Relaxed structures: R-3m SrZrN2(10-14) on Fm-3m GeTe(110)

3 cells of SrZrN2(10-14) on 3 of GeTe(110), with [20-2-1] along [1-1-2]; the film is strained by +2.9% and +1.8% in the plane and −0.9% along its normal. The learned potential PET-MAD placed the film on the substrate, for up to three pairs of terminations. DFT then relaxed up to 6 Å on each side of the interface, with the rest of the substrate held and the rest of the film rigid, and the same atoms of each slab alone.

The strained slab of R-3m SrZrN2(10-14) alone (60 N, 30 Sr and 30 Zr atoms), relaxed in r2SCAN+rVV10:
120
Lattice="4.2036 5.9447 0 -8.4071 5.9447 0 0 0 35.84" pbc="T T F"
Sr 0.922 5.28 6.882
Sr -1.88 7.263 6.883
Sr -4.682 9.244 6.883
N 1.001 2.428 7.07
N -1.802 4.409 7.07
N -4.604 6.391 7.07
Zr -1.255 2.308 7.273
Zr -4.057 4.29 7.272
N 3.463 5.874 7.279
Zr -6.859 6.271 7.273
N 0.661 7.855 7.279
N -2.142 9.837 7.279
N -1.33 2.178 9.335
N -4.132 4.159 9.335
N -6.934 6.141 9.335
Zr 3.374 5.77 9.447
Zr 0.572 7.751 9.446
Zr -2.231 9.733 9.447
Sr 1.311 2.922 9.476
Sr -1.492 4.904 9.476
Sr -4.293 6.885 9.476
N 1.092 5.565 9.59
N -1.71 7.547 9.59
N -4.513 9.528 9.59
N 3.336 5.736 11.727
N 0.534 7.718 11.727
N -2.269 9.699 11.727
Sr -1.058 2.494 11.882
Sr -3.86 4.475 11.882
Zr 1.023 5.48 11.879
Sr -6.663 6.457 11.882
Zr -1.779 7.461 11.879
Zr -4.582 9.443 11.879
N 1.552 3.192 12.036
N -1.251 5.173 12.036
N -4.053 7.155 12.036
N 0.981 5.379 14.144
N -1.821 7.361 14.144
N -4.623 9.342 14.144
Zr 1.471 3.141 14.295
Zr -1.331 5.122 14.295
Sr 3.594 6.099 14.298
Zr -4.134 7.104 14.295
Sr 0.791 8.081 14.298
Sr -2.011 10.063 14.298
N -0.803 2.835 14.452
N -3.605 4.816 14.452
N -6.408 6.798 14.452
N 1.43 3.04 16.56
N -1.373 5.022 16.56
N -4.175 7.003 16.56
Zr -0.883 2.784 16.711
Zr -3.686 4.765 16.711
Sr 1.239 5.742 16.715
Zr -6.488 6.747 16.711
Sr -1.563 7.724 16.715
Sr -4.366 9.705 16.715
N -0.355 0.496 16.868
N -3.157 2.477 16.868
N -5.96 4.459 16.868
N -0.925 2.683 18.977
N -3.727 4.664 18.977
N -6.53 6.646 18.977
Zr -0.435 0.445 19.128
Zr -3.238 2.426 19.128
Sr 1.687 3.403 19.131
Zr -6.04 4.408 19.128
Sr -1.115 5.385 19.131
Sr -3.918 7.366 19.131
N 1.494 6.083 19.285
N -1.308 8.065 19.285
N -4.111 10.046 19.285
N -0.477 0.344 21.393
N -3.28 2.325 21.393
N -6.082 4.307 21.393
Sr -0.667 3.046 21.547
Sr -3.47 5.027 21.547
Zr 1.414 6.032 21.544
Sr -6.272 7.009 21.547
Zr -1.389 8.014 21.544
Zr -4.191 9.995 21.544
N 1.942 3.744 21.701
N -0.86 5.726 21.701
N -3.663 7.707 21.701
N 1.372 5.931 23.809
N -1.43 7.913 23.809
N -4.233 9.894 23.809
Sr -0.219 0.707 23.964
Sr -3.022 2.689 23.964
Zr 1.862 3.693 23.96
Sr -5.824 4.67 23.964
Zr -0.941 5.675 23.96
Zr -3.743 7.656 23.96
N -0.412 3.387 24.118
N -3.215 5.368 24.118
N -6.017 7.35 24.118
N 1.814 3.591 26.251
N -0.988 5.573 26.251
N -3.791 7.554 26.251
Zr -0.437 3.37 26.395
Zr -3.239 5.351 26.395
Sr 1.587 6.259 26.354
Zr -6.041 7.333 26.395
Sr -1.215 8.241 26.354
Sr -4.018 10.222 26.354
N -0.001 1.035 26.503
N -2.803 3.017 26.503
N -5.606 4.998 26.503
Zr -0.091 0.926 28.568
Zr -2.893 2.908 28.568
N -0.525 3.228 28.563
Zr -5.696 4.889 28.568
N -3.327 5.21 28.563
N -6.129 7.191 28.563
N 1.908 6.683 28.771
N -0.894 8.665 28.771
N -3.697 10.646 28.771
Sr 2.021 3.871 28.956
Sr -0.782 5.852 28.956
Sr -3.584 7.834 28.956
